Relaxed crystal structures

RuO4 (C2/c), relaxed in optB86b-vdW:
{"group": "C2/c", "cell": {"a": 9.301, "b": 4.401, "c": 8.438, "beta": 116.62}, "sites": [["Ru", "4e", 0, 0.2432, 0.25], ["O", "8f", 0.1173, 0.02, 0.4245], ["O", "8f", 0.1182, 0.4661, 0.1928]]}

RuOCl4 (I4), relaxed in optB86b-vdW:
{"group": "I4", "cell": {"a": 7.309, "c": 5.292}, "sites": [["Ru", "2a", 0, 0, 0], ["O", "2a", 0, 0, 0.3121], ["Cl", "8c", 0.284, 0.0735, -0.1341]]}

RuONCl3 (Cmcm), relaxed in optB86b-vdW:
{"group": "Cmcm", "cell": {"a": 7.935, "b": 8.667, "c": 7.096}, "sites": [["Ru", "4c", 0, 0.0126, 0.25], ["N", "4c", 0, 0.2155, 0.25], ["O", "4c", 0, 0.3483, 0.25], ["Cl", "4c", 0, 0.7452, 0.25], ["Cl", "8e", 0.2024, 0, 0]]}

RuNOF3 (Aea2), relaxed in optB86b-vdW:
{"group": "Aea2", "cell": {"a": 5.436, "b": 5.436, "c": 11.052}, "sites": [["Ru", "4a", 0, 0, 0], ["N", "4a", 0, 0, 0.1587], ["O", "4a", 0, 0, 0.2626], ["F", "4a", 0, 0, 0.8289], ["F", "8b", 0.3307, 0.1694, 0.9887]]}

RuN2O2F4 (C2/m), relaxed in optB86b-vdW:
{"group": "C2/m", "cell": {"a": 5.848, "b": 7.931, "c": 5.24, "beta": 102.81}, "sites": [["Ru", "2a", 0, 0, 0], ["N", "4i", 0.7725, 0, 0.1991], ["O", "4i", 0.6362, 0, 0.3221], ["F", "8j", 0.1762, 0.1691, 0.2307]]}

RuC2O2F2 (Cmce), relaxed in optB86b-vdW:
{"group": "Cmce", "cell": {"a": 14.767, "b": 5.519, "c": 5.523}, "sites": [["Ru", "4a", 0, 0, 0], ["C", "8d", 0.1316, 0, 0], ["O", "8d", 0.2094, 0, 0], ["F", "8f", 0, 0.3342, 0.1659]]}

Rb2RuNOF5 (I4mm), relaxed in optB86b-vdW:
{"group": "I4mm", "cell": {"a": 6.53, "c": 7.607}, "sites": [["Ru", "2a", 0, 0, 0], ["N", "2a", 0, 0, 0.2281], ["O", "2a", 0, 0, 0.3818], ["F", "2a", 0, 0, 0.7489], ["F", "8c", 0.2159, 0.2159, 0.9792], ["Rb", "4b", 0, 0.5, 0.2246]]}

BeRuNOF5 (P-1), relaxed in optB86b-vdW:
{"group": "P-1", "cell": {"a": 6.315, "b": 6.335, "c": 6.527, "alpha": 91.4, "beta": 114.01, "gamma": 90.04}, "sites": [["Ru", "2i", 0.3018, 0.2538, 0.1245], ["N", "2i", 0.1726, 0.2473, 0.8294], ["O", "2i", 0.0805, 0.2432, 0.636], ["Be", "2i", 0.7486, 0.2498, -0.0013], ["F", "2i", 0.431, 0.2603, 0.4367], ["F", "2i", 0.6256, 0.3265, 0.1523], ["F", "2i", 0.2386, 0.5651, 0.1496], ["F", "2i", 1.0013, 0.1813, 0.1521], ["F", "2i", 0.3861, 0.9441, 0.1488]]}

ScRuNOF6 (Aea2), relaxed in optB86b-vdW:
{"group": "Aea2", "cell": {"a": 5.499, "b": 5.499, "c": 18.357}, "sites": [["Ru", "4a", 0, 0, 0], ["N", "4a", 0, 0, 0.095], ["O", "4a", 0, 0, 0.1572], ["Sc", "4a", 0, 0, 0.7764], ["F", "4a", 0, 0, 0.8952], ["F", "4a", 0, 0, 0.6724], ["F", "8b", 0.3256, 0.1744, 0.9919], ["F", "8b", 0.1897, 0.3103, 0.7874]]}

RbRuOF5 (P1), relaxed in optB86b-vdW:
{"group": "P1", "cell": {"a": 4.912, "b": 5.061, "c": 5.119, "alpha": 96.94, "beta": 98.58, "gamma": 95.57}, "sites": [["Rb", "1a", 0.5, 0.5, 0.5], ["Ru", "1a", 0.0059, -0.004, 0.9935], ["O", "1a", 0.2685, 0.1692, 0.8988], ["F", "1a", 0.6889, 0.7972, 0.0776], ["F", "1a", 0.8909, 0.2946, 0.1967], ["F", "1a", 0.0644, 0.6555, 0.8133], ["F", "1a", 0.1965, 0.9167, 0.3216], ["F", "1a", 0.7479, 0.0411, 0.6853]]}

ScRuNOF6 (Imm2), relaxed in optB86b-vdW:
{"group": "Imm2", "cell": {"a": 7.68, "b": 10.928, "c": 7.463}, "sites": [["Ru", "4d", 0, 0.2479, 0.985], ["N", "4d", 0, 0.1873, 0.7683], ["O", "4d", 0, 0.1433, 0.6277], ["Sc", "4c", 0.2505, 0, 0.2445], ["F", "4d", 0, 0.3067, 0.2212], ["F", "8e", 0.1904, 0.1321, 0.0652], ["F", "8e", 0.1858, 0.3723, 0.9307], ["F", "2a", 0, 0, 0.3211], ["F", "2b", 0, 0.5, 0.6599]]}

ScRuNOF6 (Ima2), relaxed in optB86b-vdW:
{"group": "Ima2", "cell": {"a": 7.709, "b": 8.003, "c": 10.501}, "sites": [["Ru", "4b", 0.25, 0.7311, 0.004], ["N", "4b", 0.25, 0.5397, 0.085], ["O", "4b", 0.25, 0.4157, 0.1416], ["Sc", "4a", 0, 0, 0.2436], ["F", "4b", 0.25, 0.9388, 0.9218], ["F", "8c", 0.4408, 0.8233, 0.1147], ["F", "8c", 0.4411, 0.6655, 0.8835], ["F", "4b", 0.25, 0.0737, 0.2476]]}

ScRuNOF6 (Cm), relaxed in optB86b-vdW:
{"group": "Im", "cell": {"a": 10.219, "b": 7.7, "c": 7.947, "beta": 93.04}, "sites": [["Ru", "2a", 0.004, 0, 0.733], ["Ru", "2a", 0.5067, 0, 0.7768], ["N", "2a", 0.0515, 0, 0.5243], ["N", "2a", 0.63, 0, 0.9391], ["O", "2a", 0.0958, 0, 0.3937], ["O", "2a", 0.7057, 0, 0.0522], ["Sc", "4b", 0.2421, 0.2487, 0.0057], ["F", "2a", 0.9714, 0, 0.9634], ["F", "2a", 0.369, 0, 0.6108], ["F", "2a", 0.2434, 0, 0.0829], ["F", "2a", 0.7548, 0, 0.431], ["F", "4b", 0.1348, 0.19, 0.7934], ["F", "4b", 0.8643, 0.1833, 0.7065], ["F", "4b", 0.5897, 0.1879, 0.643], ["F", "4b", 0.4086, 0.1929, 0.8879]]}
